Relaxed structures from a DFT study of Sc at the Σ11 (113)[1-10] symmetric tilt grain boundary in fcc Cu

They can include metastable forms and reference structures, such as a clean host or a free molecule. Learned potentials proposed many of the starting structures, and made any amorphous part.

A bicrystal and its third vector (Cu175Sc), relaxed in r2SCAN:
176
Lattice="5.0567 -8.3857 0.0001 5.0567 8.3857 0.0001 0.0003 0 24.093" pbc="T T T"
Cu 5.702 -6.257 0
Cu 1.909 -2.066 0
Cu 4.438 -2.067 0
Cu 6.966 -2.067 0
Cu 3.173 2.127 0
Cu 5.702 2.126 0
Cu 8.231 2.127 0
Cu 4.438 6.32 0
Cu 3.175 -3.985 1.196
Cu 5.702 -3.984 1.197
Cu 1.908 0.209 1.196
Cu 4.434 0.208 1.194
Cu 6.97 0.208 1.194
Cu 9.496 0.209 1.196
Cu 3.172 4.401 1.196
Cu 5.702 4.4 1.196
Cu 4.438 -5.901 2.207
Cu 3.174 -1.71 2.204
Cu 5.702 -1.708 2.205
Cu 8.23 -1.71 2.204
Cu 1.909 2.485 2.207
Cu 4.436 2.484 2.206
Cu 6.968 2.484 2.206
Cu 5.702 6.675 2.205
Cu 4.439 -3.612 3.332
Cu 6.965 -3.612 3.332
Cu 0.645 0.58 3.33
Cu 3.174 0.578 3.329
Cu 5.702 0.578 3.318
Cu 8.23 0.578 3.329
Cu 4.435 4.771 3.329
Cu 6.969 4.771 3.329
Cu 5.702 -5.523 4.381
Cu 1.911 -1.335 4.374
Cu 4.44 -1.333 4.378
Cu 6.964 -1.333 4.378
Cu 3.171 2.86 4.379
Cu 5.702 2.861 4.374
Cu 8.233 2.86 4.379
Cu 4.437 7.051 4.374
Cu 3.177 -3.234 5.478
Cu 5.702 -3.235 5.486
Cu 1.91 0.957 5.472
Cu 4.445 0.957 5.463
Cu 6.959 0.957 5.463
Cu 9.494 0.957 5.472
Cu 5.702 5.149 5.472
Cu 3.17 5.151 5.478
Cu 4.438 -5.14 6.546
Cu 6.967 -5.14 6.546
Cu 0.645 -0.956 6.525
Cu 3.18 -0.953 6.533
Cu 5.702 -0.953 6.542
Cu 8.225 -0.953 6.533
Cu 4.439 3.241 6.531
Cu 6.965 3.241 6.531
Cu 5.702 -7.044 7.613
Cu 1.912 -2.856 7.627
Cu 3.193 1.335 7.605
Cu 5.702 1.331 7.631
Cu 8.212 1.335 7.605
Cu 4.436 5.529 7.627
Cu 4.441 -2.85 7.652
Cu 6.964 -2.85 7.652
Cu 3.164 -4.759 8.686
Cu 5.702 -4.768 8.715
Cu 1.911 -0.578 8.663
Cu 4.437 -0.569 8.702
Cu 6.967 -0.569 8.702
Cu 9.494 -0.578 8.663
Cu 3.184 3.627 8.686
Cu 5.702 3.601 8.676
Cu 4.409 -6.685 9.743
Cu 1.939 1.701 9.743
Cu 3.158 -2.452 9.817
Cu 5.702 -2.467 9.831
Cu 8.247 -2.452 9.817
Cu 4.448 1.715 9.812
Cu 6.957 1.715 9.812
Cu 5.702 5.849 9.778
Cu 4.407 -4.365 10.832
Cu 6.998 -4.365 10.832
Cu 0.646 -0.335 10.786
Cu 3.151 -0.178 10.849
Cu 5.702 -0.2 10.846
Cu 8.254 -0.178 10.849
Cu 4.45 3.991 10.837
Cu 6.955 3.991 10.837
Sc 5.704 -6.441 12.047
Cu 1.914 -2.147 12.047
Cu 4.434 -2.104 12.047
Cu 6.972 -2.104 12.047
Cu 3.261 2.108 12.047
Cu 5.703 2.061 12.047
Cu 8.145 2.108 12.047
Cu 4.435 6.239 12.047
Cu 3.152 -0.178 13.245
Cu 5.703 -0.2 13.248
Cu 8.255 -0.178 13.245
Cu 4.408 -4.365 13.262
Cu 6.999 -4.365 13.262
Cu 0.646 -0.335 13.308
Cu 4.45 3.991 13.257
Cu 6.956 3.991 13.257
Cu 3.159 -2.452 14.277
Cu 5.703 -2.467 14.263
Cu 8.247 -2.452 14.277
Cu 4.448 1.715 14.281
Cu 6.958 1.715 14.281
Cu 5.703 5.849 14.316
Cu 4.41 -6.685 14.351
Cu 1.94 1.701 14.351
Cu 3.165 -4.759 15.408
Cu 5.703 -4.768 15.378
Cu 1.911 -0.578 15.431
Cu 4.438 -0.569 15.392
Cu 6.968 -0.569 15.392
Cu 9.495 -0.578 15.431
Cu 3.185 3.627 15.408
Cu 5.703 3.601 15.418
Cu 4.442 -2.85 16.442
Cu 6.964 -2.85 16.442
Cu 5.703 -7.044 16.481
Cu 1.913 -2.857 16.467
Cu 3.193 1.335 16.488
Cu 5.703 1.331 16.463
Cu 8.213 1.335 16.488
Cu 4.437 5.529 16.467
Cu 4.438 -5.14 17.547
Cu 6.968 -5.14 17.548
Cu 0.646 -0.956 17.568
Cu 3.181 -0.953 17.561
Cu 5.703 -0.953 17.552
Cu 8.225 -0.953 17.561
Cu 4.44 3.241 17.562
Cu 6.966 3.241 17.562
Cu 3.178 -3.234 18.616
Cu 5.703 -3.235 18.607
Cu 1.911 0.957 18.622
Cu 4.446 0.957 18.631
Cu 6.96 0.957 18.631
Cu 9.494 0.957 18.622
Cu 5.703 5.149 18.622
Cu 3.171 5.151 18.616
Cu 5.703 -5.523 19.712
Cu 1.911 -1.335 19.72
Cu 4.44 -1.333 19.716
Cu 6.965 -1.333 19.716
Cu 3.172 2.86 19.715
Cu 5.703 2.861 19.72
Cu 8.234 2.86 19.715
Cu 4.437 7.051 19.72
Cu 4.44 -3.612 20.761
Cu 6.965 -3.612 20.761
Cu 0.646 0.58 20.764
Cu 3.174 0.578 20.765
Cu 5.703 0.578 20.776
Cu 8.231 0.578 20.765
Cu 4.436 4.771 20.765
Cu 6.969 4.771 20.765
Cu 4.439 -5.901 21.886
Cu 3.175 -1.71 21.89
Cu 5.703 -1.708 21.889
Cu 8.23 -1.71 21.89
Cu 1.91 2.485 21.887
Cu 4.437 2.484 21.888
Cu 6.968 2.484 21.888
Cu 5.703 6.675 21.889
Cu 3.175 -3.985 22.898
Cu 5.703 -3.984 22.897
Cu 1.909 0.209 22.898
Cu 4.435 0.208 22.9
Cu 6.97 0.208 22.9
Cu 9.496 0.209 22.898
Cu 3.173 4.401 22.898
Cu 5.703 4.4 22.897

A bicrystal and its third vector (Cu65Sc), relaxed in r2SCAN:
66
Lattice="3.7926 -4.1928 -0.0001 3.7926 4.1928 -0.0002 -0.001 -0.0001 24.2866" pbc="T T T"
Cu 1.906 -2.066 0.001
Cu 4.431 -2.066 0.001
Cu 3.164 2.126 0.001
Cu 1.9 0.206 1.198
Cu 4.43 0.206 1.197
Cu 6.96 0.206 1.198
Cu 3.168 -1.712 2.212
Cu 5.694 -1.712 2.211
Cu 4.431 2.48 2.21
Cu 0.638 0.576 3.339
Cu 3.164 0.577 3.332
Cu 5.697 0.577 3.332
Cu 1.904 -1.334 4.39
Cu 4.43 -1.336 4.391
Cu 3.164 2.858 4.39
Cu 3.165 -3.238 5.491
Cu 1.903 0.955 5.491
Cu 4.43 0.952 5.472
Cu 3.171 -0.951 6.565
Cu 5.69 -0.951 6.564
Cu 4.43 3.236 6.55
Cu 4.43 -2.861 7.645
Cu 3.177 1.334 7.638
Cu 5.683 1.334 7.638
Cu 1.9 -0.574 8.711
Cu 4.43 -0.576 8.747
Cu 6.961 -0.574 8.71
Cu 3.15 -2.467 9.797
Cu 1.918 1.726 9.797
Cu 4.43 1.669 9.836
Cu 0.638 -0.303 10.849
Cu 3.117 -0.162 10.914
Cu 5.744 -0.162 10.914
Sc 4.431 -2.223 12.144
Cu 3.221 2.083 12.144
Cu 5.64 2.083 12.144
Cu 0.638 -0.303 13.439
Cu 3.117 -0.162 13.374
Cu 5.744 -0.162 13.374
Cu 3.15 -2.467 14.491
Cu 1.918 1.726 14.491
Cu 4.43 1.669 14.452
Cu 4.43 -0.576 15.541
Cu 1.9 -0.574 15.578
Cu 6.961 -0.574 15.577
Cu 4.43 -2.861 16.642
Cu 3.177 1.334 16.65
Cu 5.683 1.334 16.65
Cu 3.17 -0.951 17.724
Cu 5.69 -0.951 17.724
Cu 4.43 3.236 17.738
Cu 3.165 -3.238 18.797
Cu 1.903 0.955 18.797
Cu 4.43 0.952 18.816
Cu 1.904 -1.334 19.898
Cu 4.43 -1.336 19.897
Cu 3.164 2.858 19.898
Cu 0.638 0.576 20.949
Cu 3.164 0.577 20.956
Cu 5.697 0.577 20.956
Cu 3.167 -1.712 22.077
Cu 5.693 -1.712 22.076
Cu 4.43 2.48 22.078
Cu 1.9 0.206 23.09
Cu 4.43 0.206 23.091
Cu 6.961 0.206 23.09

A bicrystal and its third vector (Cu43Sc), relaxed in r2SCAN:
{"group": "Pm", "cell": {"a": 4.379, "b": 24.377, "c": 5.057, "beta": 106.78}, "sites": [["Cu", "1a", 0.4933, 0, 0.7462], ["Cu", "1a", 0.4938, 0, 0.2458], ["Cu", "1b", 0.4768, 0.5, 0.2441], ["Cu", "2c", 0.0256, 0.4494, 0.3831], ["Cu", "2c", 0.0749, 0.4444, 0.8989], ["Cu", "2c", 0.1347, 0.3581, 0.6555], ["Cu", "2c", 0.1393, 0.3565, 0.1603], ["Cu", "2c", 0.2266, 0.2688, 0.9291], ["Cu", "2c", 0.2268, 0.2687, 0.4306], ["Cu", "2c", 0.3185, 0.1799, 0.7026], ["Cu", "2c", 0.3191, 0.1799, 0.2028], ["Cu", "2c", 0.4091, 0.0907, 0.9751], ["Cu", "2c", 0.4091, 0.0905, 0.4752], ["Cu", "2c", 0.5849, 0.4028, 0.5162], ["Cu", "2c", 0.6016, 0.4005, 0.0251], ["Cu", "2c", 0.6806, 0.3135, 0.7922], ["Cu", "2c", 0.6819, 0.312, 0.2941], ["Cu", "2c", 0.7721, 0.2246, 0.5671], ["Cu", "2c", 0.7727, 0.2245, 0.0652], ["Cu", "2c", 0.863, 0.1368, 0.3388], ["Cu", "2c", 0.8634, 0.1364, 0.8384], ["Cu", "2c", 0.9516, 0.0491, 0.111], ["Cu", "2c", 0.9516, 0.049, 0.6102], ["Sc", "1b", 0.548, 0.5, 0.7591]]}
